Relaxed structures: amorphous Sb35Ag15Se50

A learned potential made each cell by melting and quenching, and DFT then relaxed it at 0 K.

A cell of the glass, with its volume free (15 Ag, 35 Sb and 50 Se atoms), relaxed in r2SCAN+rVV10:
100
Lattice="14.156 0 0 0 14.156 0 0 0 14.156" pbc="T T T"
Se 10.284 5.927 0.045
Se 1.142 1.793 0.134
Se 4.126 7.142 0.152
Se 4.554 0.474 0.282
Ag 0.219 8.386 0.283
Se 11.226 2.164 0.408
Se 13.073 12.099 0.574
Se 0.673 5.783 0.658
Se 7.329 9.033 0.773
Ag 10.073 9.394 0.925
Sb 9.094 3.718 0.972
Sb 2.175 13.718 0.978
Se 8.038 0.359 1.242
Sb 10.542 13.034 1.32
Sb 6.028 12.844 1.363
Se 3.747 3.888 2.109
Se 2.027 9.553 2.137
Ag 12.895 10.067 2.136
Se 6.94 5.626 2.159
Se 9.21 11.263 2.767
Se 13.244 0.736 2.854
Sb 12.769 7.42 2.917
Sb 13.638 3.354 2.955
Ag 4.391 9.235 3.05
Sb 8.38 7.566 3.253
Sb 4.042 6.146 3.426
Se 11.174 4.128 3.533
Sb 3.231 1.016 3.61
Ag 10.774 9.351 3.772
Se 5.434 13.778 3.902
Se 7.676 2.642 3.974
Sb 0.841 8.55 4.222
Se 6.687 9.374 4.27
Sb 10.11 1.844 4.521
Se 12.789 11.74 4.47
Se 1.785 6.128 4.658
Ag 4.52 11.701 4.936
Se 1.859 13.421 5.147
Ag 10.282 11.925 5.207
Sb 13.601 0.297 5.361
Se 0.21 3.04 5.474
Ag 2.864 2.901 5.583
Se 4.826 4.672 5.578
Se 8.458 6.291 5.605
Sb 11.481 7.327 5.58
Se 3.54 9.647 5.968
Sb 7.389 3.955 6.159
Ag 12.249 4.74 6.159
Se 8.765 13.85 6.206
Sb 5.679 8.192 6.472
Sb 14.126 10.919 6.559
Se 9.547 9.792 6.756
Se 10.316 2.893 6.895
Ag 2.957 0.379 7.26
Se 5.282 1.626 7.284
Se 13.063 8.646 7.282
Sb 7.551 11.47 7.425
Ag 3.651 11.438 7.788
Ag 4.526 5.892 7.928
Se 2.238 7.187 8.044
Se 12.57 12.239 8.262
Sb 9.989 0.35 8.367
Sb 2.344 3.194 8.609
Se 13.175 5.545 8.642
Se 0.19 1.667 8.653
Se 6.219 9.44 8.684
Sb 11.051 10.202 8.841
Sb 6.143 13.975 8.883
Ag 5.604 3.467 9.108
Sb 7.883 6.677 9.273
Se 2.538 13.056 9.353
Sb 12.391 3.231 9.508
Sb 2.86 9.238 9.578
Se 8.962 12.086 9.57
Se 7.945 1.575 9.673
Sb 1.309 5.605 9.968
Se 9.515 4.791 10.079
Se 5.67 5.738 10.297
Se 0.485 9.688 10.524
Se 3.334 2.469 10.901
Sb 4.247 13.921 11.113
Se 8.832 8.253 11.169
Se 12.219 0.111 11.451
Sb 10.771 6.574 11.611
Se 5.336 11.274 11.553
Sb 0.618 1.209 11.73
Se 13.763 3.664 11.732
Sb 10.489 1.933 12.092
Sb 2.059 8.447 12.237
Sb 12.207 11.264 12.435
Sb 7.927 0.722 12.662
Se 1.737 12.44 12.752
Se 7.533 3.302 13.032
Ag 7.323 10.988 13.143
Se 9.721 12.117 13.117
Se 11.926 8.811 13.343
Sb 3.55 10.712 13.389
Sb 6.715 6.744 13.918
Sb 2.891 4.797 13.952
Ag 12.644 4.524 14.122

A cell of the glass, with its volume free (15 Ag, 35 Sb and 50 Se atoms), relaxed in r2SCAN+rVV10:
100
Lattice="14.0541 0 0 0 14.0541 0 0 0 14.0541" pbc="T T T"
Se 3.159 2.14 0.053
Sb 0.964 4.689 0.156
Se 12.619 10.498 0.168
Sb 2.47 9.919 0.386
Ag 3.903 13.74 0.372
Sb 12.585 2.794 0.478
Ag 3.446 5.876 0.61
Se 5.646 4.521 0.738
Sb 7.695 6.154 0.653
Se 6.611 8.457 0.83
Sb 7.409 13.783 0.82
Se 4.577 11.344 1.006
Se 9.477 1.266 1.401
Sb 12.593 12.806 1.521
Ag 1.693 0.792 1.686
Ag 8.734 9.649 1.88
Se 11.107 8.422 2.008
Se 11.832 4.893 2.064
Se 2.951 7.928 2.119
Ag 3.006 3.448 2.365
Sb 0.275 7.976 2.351
Se 13.445 1.705 2.583
Se 8.24 12.105 2.644
Se 0.906 12.459 2.572
Se 5.995 1.212 2.733
Sb 0.272 5.158 3.061
Ag 7.014 4.546 3.158
Ag 6.07 10.911 3.338
Sb 9.832 6.632 3.484
Sb 4.236 13.666 3.799
Sb 8.797 0.815 3.93
Sb 6.087 7.042 3.929
Se 9.117 3.478 4.263
Se 3.379 5.43 4.264
Sb 0.831 9.926 4.427
Se 8.285 8.545 4.535
Se 12.403 10.916 4.514
Se 2.874 1.772 4.557
Se 4.183 9.701 4.695
Se 11.322 0.599 4.918
Ag 13.842 13.329 4.93
Sb 4.922 3.59 5.278
Sb 12.422 3.959 5.618
Se 11.319 6.385 5.755
Se 5.556 13.204 6.016
Ag 3.109 7.469 6.055
Se 6.326 6.013 6.311
Se 9.459 11.693 6.439
Se 0.525 8.322 6.526
Sb 11.282 9.808 6.564
Se 1.839 12.177 6.655
Sb 8.58 3.88 6.82
Ag 8.889 6.959 6.84
Sb 4.265 11.097 6.83
Ag 1.517 2.166 6.892
Se 0.6 4.65 6.884
Se 7.962 1.32 7.025
Se 13.551 0.538 7.413
Sb 10.712 0.579 7.44
Sb 7.438 10.352 7.41
Se 11.118 3.237 7.902
Sb 4.081 3.962 8.043
Sb 0.98 10.252 8.247
Se 3.599 1.407 8.42
Se 4.013 7.536 8.567
Se 12.566 10.988 8.562
Se 8.605 8.605 8.875
Se 12.713 6.835 9.145
Se 6.504 4.019 9.175
Se 6.89 12.126 9.302
Sb 13.686 4.443 9.412
Sb 0.574 13.718 9.618
Ag 6.359 7.478 9.732
Sb 6.932 1.328 9.777
Sb 2.044 7.639 10.223
Sb 10.434 6.31 10.3
Sb 3.589 11.742 10.391
Sb 9.289 12.165 10.416
Se 9.422 0.76 10.562
Se 1.856 5.073 10.714
Se 0.851 1.79 11.091
Sb 3.412 1.971 11.146
Se 5.224 9.796 11.228
Sb 12.359 13.062 11.331
Se 4.695 13.716 11.689
Se 11.413 4.421 11.834
Se 7.484 6.216 11.885
Se 10.689 8.42 11.876
Sb 13.62 10.527 11.864
Sb 5.537 4.528 11.998
Ag 9.253 3.234 12.183
Se 1.829 11.927 12.325
Se 6.902 2.323 12.374
Sb 3.759 8.065 12.552
Se 8.848 11.848 12.95
Ag 8.506 9.136 13.096
Ag 6.371 11.093 13.2
Se 13.784 6.827 13.32
Se 13.427 0.09 13.471
Sb 11.247 6.63 13.962

A cell of the glass, with its volume free (15 Ag, 35 Sb and 50 Se atoms), relaxed in r2SCAN+rVV10:
100
Lattice="14.0624 0 0 0 14.0624 0 0 0 14.0624" pbc="T T T"
Sb 12.408 2.701 0.058
Se 9.937 14.038 0.303
Sb 3.546 9.21 0.446
Ag 4.327 1.819 0.462
Se 2.95 6.735 0.689
Se 13.095 12.029 0.694
Sb 6.298 5.517 1.033
Sb 11.052 8.132 0.98
Ag 10.726 11.057 0.982
Se 6.333 0.247 1.11
Se 0.381 1.864 1.641
Se 8.277 11.019 1.839
Se 8.547 4.445 1.866
Sb 0.706 10.459 1.904
Se 12.304 6.077 2.121
Se 3.024 13.852 2.112
Ag 2.03 3.866 2.188
Se 4.944 3.595 2.407
Ag 0.906 6.551 2.366
Sb 5.093 12.628 2.982
Se 10.844 2.243 3.14
Se 9.341 8.078 3.11
Sb 9.541 13.982 3.052
Sb 7.269 2.443 3.201
Sb 1.291 12.621 3.746
Se 5.315 8.569 3.788
Se 11.612 12.551 3.862
Sb 13.406 1.601 4.098
Sb 13.376 9.293 4.107
Ag 10.537 10.148 4.073
Sb 10.605 6.069 4.246
Sb 6.36 6.158 4.396
Sb 1.87 8.127 4.544
Sb 1.618 5.039 4.676
Se 5.659 0.369 4.861
Se 3.269 11.499 4.949
Se 13.225 4.075 5.036
Se 2.082 1.715 5.127
Sb 7.195 9.568 5.215
Ag 10.41 3.282 5.527
Se 7.555 3.724 5.495
Se 9.313 0.556 6.09
Se 8.076 7.17 6.08
Se 11.904 7.42 6.079
Se 13.711 11.079 6.1
Se 4.449 5.757 6.174
Sb 7.441 12.84 6.224
Ag 3.395 13.735 6.499
Sb 11.402 12.783 6.555
Sb 5.138 3.206 6.716
Ag 1.219 6.726 6.893
Se 9.786 10.775 6.87
Sb 1.093 2.936 7.235
Se 5.568 9.864 7.301
Sb 1.942 9.661 7.449
Ag 0.751 13.222 7.402
Se 13.267 1.179 7.645
Se 10.321 4.063 7.999
Ag 5.56 7.134 8.122
Ag 8.243 5.639 8.399
Sb 11.392 6.351 8.413
Se 3.174 1.704 8.565
Se 6.609 13.441 8.609
Se 2.731 12.065 8.75
Se 6.252 3.868 8.929
Se 13.886 5.576 8.907
Se 2.977 7.702 9.011
Se 13.814 9.254 9.033
Sb 8.196 1.377 9.265
Ag 10.097 10.951 9.421
Sb 7.193 10.044 9.494
Se 10.421 14.008 9.881
Sb 12.938 11.575 9.991
Se 7.304 7.455 10.085
Sb 11.91 2.066 10.382
Sb 1.13 13.345 10.428
Sb 0.838 7.384 10.63
Sb 4.377 2.668 10.748
Sb 4.592 10.128 10.906
Se 3.049 4.999 10.985
Ag 5.037 6.64 11.49
Sb 10.238 8.001 11.493
Se 7.05 0.919 11.559
Se 10.146 3.546 11.848
Se 9.406 10.457 11.888
Se 4.694 12.458 12.066
Ag 11.094 12.644 12.261
Se 12.994 0.73 12.401
Se 1.854 9.77 12.534
Se 12.63 8.006 12.584
Ag 13.04 10.638 12.557
Se 2.588 1.655 12.657
Se 13.664 4.502 12.69
Se 6.336 4.385 12.762
Se 5.651 8.783 12.948
Sb 2.223 12.358 12.948
Sb 8.239 2.5 13.319
Sb 2.085 4.156 13.348
Se 9.236 6.931 13.651
Sb 7.772 12.52 13.883

A cell of the glass, with its volume free (15 Ag, 35 Sb and 50 Se atoms), relaxed in r2SCAN+rVV10:
100
Lattice="14.1002 0 0 0 14.1002 0 0 0 14.1002" pbc="T T T"
Se 11.096 5.373 0.105
Sb 9.91 10.066 0.099
Se 3.979 11.995 0.124
Se 9.396 12.722 0.119
Sb 11.365 1.121 0.219
Ag 9.478 3.193 0.456
Se 0.574 12.981 0.477
Sb 5.687 9.248 0.573
Se 13.652 2.489 0.661
Se 1.625 9.187 0.793
Se 4.388 4.163 0.858
Sb 2.967 6.769 1.21
Sb 13.241 8.451 1.18
Se 12.255 10.827 1.184
Sb 6.123 13.231 1.507
Sb 13.191 4.871 1.575
Ag 10.021 7.095 1.653
Se 7.025 7.401 1.76
Se 3.01 1.065 2.248
Se 6.961 10.872 2.242
Ag 0.31 0.642 2.603
Se 11.693 0.275 2.664
Sb 5.651 2.786 2.666
Sb 2.162 11.09 2.747
Sb 9.762 12.548 2.763
Se 7.661 4.476 3.062
Sb 9.557 2.607 3.281
Se 1.594 6.199 3.447
Se 7.901 0.139 3.494
Se 9.867 8.769 3.58
Se 4.073 9.399 3.589
Se 11.338 4.706 3.725
Sb 4.283 13.32 3.704
Ag 1.87 3.678 4.259
Ag 7.335 8.358 4.271
Se 0.009 1.999 4.832
Se 0.778 10.052 4.753
Se 4.398 3.313 4.891
Sb 11.835 7.836 4.957
Sb 2.877 7.668 5.195
Sb 12.867 11.646 5.164
Ag 5.565 10.905 5.304
Ag 5.523 0.849 5.516
Sb 5.26 5.881 5.748
Se 8.197 11.347 5.72
Sb 1.747 0.375 5.84
Ag 9.155 2.332 6.125
Sb 11.765 3.896 6.214
Sb 8.186 4.923 6.297
Se 13.982 5.406 6.577
Se 6.04 8.463 6.581
Se 11.819 9.866 6.782
Se 10.249 14.08 6.777
Sb 10.522 6.414 7.102
Sb 8.546 9.133 7.052
Se 14.096 12.917 7.088
Ag 2.097 4.152 7.176
Se 4.297 12.451 7.153
Se 6.974 1.562 7.553
Sb 8.04 13.107 7.941
Se 4.133 5.474 7.998
Se 1.962 1.679 8.054
Se 1.347 7.972 8.346
Sb 2.535 11.209 8.568
Sb 12.006 0.608 8.704
Se 7.785 5.237 8.873
Ag 13.529 9.938 8.886
Ag 5.68 3.589 9.006
Sb 13.42 6.218 9.023
Sb 4.175 0.461 9.131
Se 8.329 9.999 9.467
Se 11.714 3.959 9.557
Se 11.974 12.268 9.636
Ag 8.356 2.766 9.778
Se 4.234 9.677 9.968
Se 1.117 4.613 10.199
Se 2.501 12.955 10.496
Se 10.23 1.139 10.625
Sb 9.482 12.671 10.562
Ag 9.846 5.209 10.737
Sb 2.341 8.078 10.745
Sb 6.981 8.004 10.877
Se 4.177 2.599 10.965
Se 6.493 13.631 11.009
Se 0.095 1.096 11.179
Se 0.475 9.845 11.449
Sb 13.294 3.531 11.629
Ag 4.913 11.612 11.742
Se 10.968 9.689 11.861
Ag 3.071 4.588 12.277
Se 8.748 6.801 12.363
Sb 12.878 8.019 12.365
Se 7.737 3.033 12.511
Se 4.915 6.658 12.544
Se 7.129 10.036 12.618
Sb 12.933 13.357 12.607
Sb 5.77 1.359 12.676
Se 1.18 5.729 13.753
Sb 2.737 0.14 13.877
Sb 6.763 5.399 13.915

A cell of the glass, with its volume free (15 Ag, 35 Sb and 50 Se atoms), relaxed in r2SCAN+rVV10:
100
Lattice="14.0281 0 0 0 14.0281 0 0 0 14.0281" pbc="T T T"
Se 1.363 0.296 0.097
Se 8.926 4.768 0.223
Se 4.126 9.587 0.283
Ag 4.412 7.064 0.491
Sb 9.757 0.853 0.897
Sb 3.72 1.196 0.889
Se 4.632 4.59 0.865
Se 1.184 7.224 0.855
Se 4.454 12.731 1.076
Se 12.078 13.449 1.143
Se 9.48 8.054 1.223
Se 8.624 12.471 1.248
Sb 13.426 1.667 1.311
Se 6.983 1.695 1.38
Se 12.144 5.472 1.372
Ag 1.618 12.115 1.57
Sb 7.36 9.308 2.044
Sb 11.956 10.047 2.124
Ag 2.015 9.306 2.308
Sb 9.965 4.681 2.658
Se 1.617 4.365 2.789
Se 10.694 2.227 3.017
Sb 13.881 6.382 3.173
Sb 5.359 7.546 3.356
Se 0.128 10.801 3.375
Ag 4.19 4.854 3.612
Sb 3.178 1.53 3.75
Se 4.2 9.892 3.699
Se 11.576 8.284 4.045
Se 6.85 3.75 4.13
Sb 6.919 12.138 4.111
Se 3.091 12.972 4.09
Sb 6.026 1.294 4.303
Se 8.35 9.93 4.425
Sb 10.784 12.127 4.579
Se 12.634 13.979 4.635
Sb 0.454 2.881 4.655
Se 8.778 13.699 5.092
Se 12.638 4.772 5.253
Se 8.512 6.362 5.597
Se 1.407 7.709 5.621
Sb 13.373 9.246 5.756
Sb 6.323 7.675 6.085
Sb 1.726 12.203 6.197
Se 4.588 5.661 6.348
Sb 3.828 10.059 6.322
Se 5.736 11.924 6.543
Se 1.964 3.687 6.585
Sb 7.163 4.034 6.733
Se 6.18 1.46 6.927
Se 9.831 3.136 6.868
Ag 9.424 8.486 6.966
Sb 12.629 0.18 7.217
Sb 13.979 5.769 7.34
Se 11.937 7.567 7.434
Sb 11.491 11.552 7.437
Ag 0.889 1.565 7.721
Ag 3.78 2.049 7.769
Ag 7.371 10.566 7.881
Se 2.851 13.561 8.212
Sb 10.275 5.092 8.636
Se 9.381 12.614 8.557
Sb 10.255 1.181 8.808
Sb 3.235 5.983 8.783
Se 12.618 4.098 9.177
Se 8.478 8.923 9.411
Sb 6.945 6.754 9.458
Se 4.652 8.044 9.504
Se 4.696 3.935 9.583
Sb 7.645 1.755 10.027
Sb 11.826 9.06 10.054
Se 0.305 8.49 10.174
Sb 5.305 12.084 10.172
Se 13.188 12.951 10.239
Se 1.117 2.181 10.395
Se 2.943 10.848 10.356
Se 8.898 3.966 10.628
Ag 13.751 5.945 10.657
Sb 1.665 13.608 10.755
Ag 9.292 12.005 11.134
Se 4.78 0.278 11.291
Ag 11.73 0.934 11.256
Se 10.965 6.893 11.4
Sb 3.155 3.219 11.618
Se 2.148 5.591 11.697
Se 8.98 0.559 11.951
Se 6.872 6.459 12.016
Se 6.846 11.063 12.074
Sb 2.395 9.11 12.282
Se 11.019 10.432 12.356
Sb 9.13 8.464 12.551
Ag 5.769 8.652 12.575
Ag 10.318 3.068 12.843
Ag 12.677 12.663 12.781
Se 12.854 2.696 13.035
Ag 0.176 4.971 13.428
Se 0.584 10.657 13.453
Sb 6.645 3.59 13.635
Sb 6.64 13.318 13.643
Sb 13.102 8.513 13.907

A cell of the glass, with its volume free (15 Ag, 35 Sb and 50 Se atoms), relaxed in r2SCAN+rVV10:
100
Lattice="14.0937 0 0 0 14.0937 0 0 0 14.0937" pbc="T T T"
Se 9.564 12.96 0.473
Se 13.348 13.199 0.46
Sb 5.955 7.321 0.732
Sb 3.141 4.97 0.804
Ag 1.536 7.45 0.763
Sb 8.11 9.379 0.797
Ag 12.243 3.962 0.927
Se 3.203 9.603 1.045
Se 7.606 5.34 1.261
Se 5.674 1.764 1.476
Sb 11.833 11.325 1.618
Sb 2.127 2.304 1.7
Ag 0.718 10.406 1.664
Se 9.951 2.083 1.765
Se 6.685 11.322 1.784
Sb 2.093 13.349 2.028
Ag 13.077 7.962 2.37
Sb 8.578 14.034 2.621
Se 0.008 3.348 2.683
Se 11.414 5.505 3.093
Sb 9.54 7.34 3.209
Se 5.601 7.616 3.288
Se 1.14 6.855 3.413
Sb 4.851 10.226 3.399
Sb 5.697 3.418 3.519
Sb 9.529 3.739 3.712
Se 13.88 11.835 3.716
Se 4.034 13.122 3.666
Se 11.249 9.108 3.848
Sb 12.344 0.823 3.959
Se 3.438 2.559 4.533
Sb 2.055 9.058 4.451
Sb 10.385 12.77 4.582
Se 7.24 1.972 5.049
Sb 3.193 5.104 5.341
Ag 2.293 12.622 5.448
Se 10.972 2.475 5.505
Se 8.898 6.865 5.731
Sb 13.731 10.097 5.712
Se 6.52 10.691 5.66
Se 0.074 0.852 5.863
Sb 6.321 7.57 6.214
Sb 13.674 3.468 6.358
Ag 8.27 4.111 6.391
Se 8.925 13.761 6.539
Se 5.554 5.028 6.593
Se 3.156 8.163 6.655
Ag 10.836 8.378 6.805
Se 5.319 13.844 7.116
Ag 1.01 6.867 7.307
Sb 4.586 11.293 7.285
Se 0.868 11.708 7.34
Se 12.577 6.513 7.362
Se 11.045 10.866 7.415
Se 1.947 4.302 7.451
Ag 6.617 2.188 7.739
Ag 8.417 11.315 7.746
Sb 3.065 1.031 7.879
Sb 10.785 0.431 8.316
Ag 1.552 9.462 8.456
Se 9.63 4.604 8.628
Se 7.414 7.827 8.704
Se 12.974 2.866 8.772
Se 4.432 2.763 9.297
Se 6.252 11.057 9.311
Sb 8.834 2.246 9.429
Ag 6.676 13.862 9.396
Ag 0.321 0.892 9.52
Sb 7.218 5.339 9.517
Se 4.04 6.941 9.732
Sb 12.791 6.16 9.92
Sb 11.186 10.968 9.957
Se 2.557 13.663 9.991
Se 9.47 13.052 10.177
Se 10.657 7.644 10.426
Se 0.231 8.379 10.408
Se 13.345 12.434 10.375
Sb 5.553 8.828 10.713
Se 1.51 4.758 10.973
Se 3.201 10.133 11.274
Sb 3.918 1.375 11.564
Sb 2.253 7.227 11.635
Se 12.074 1.491 11.767
Se 6.445 0.592 11.854
Se 7.667 5.912 11.983
Sb 9.642 2.176 12.287
Se 8.18 10.068 12.393
Sb 11.809 13.098 12.462
Se 11.146 4.379 12.634
Se 4.526 4.284 12.79
Sb 10.101 6.821 12.798
Ag 7.498 12.561 12.803
Ag 10.716 10.237 12.898
Se 1.149 1.821 13.331
Sb 0.622 4.344 13.384
Sb 4.494 11.068 13.383
Sb 13.312 9.803 13.479
Se 3.069 13.21 13.669
Sb 6.776 3.36 13.785
Se 13.024 7.224 13.866
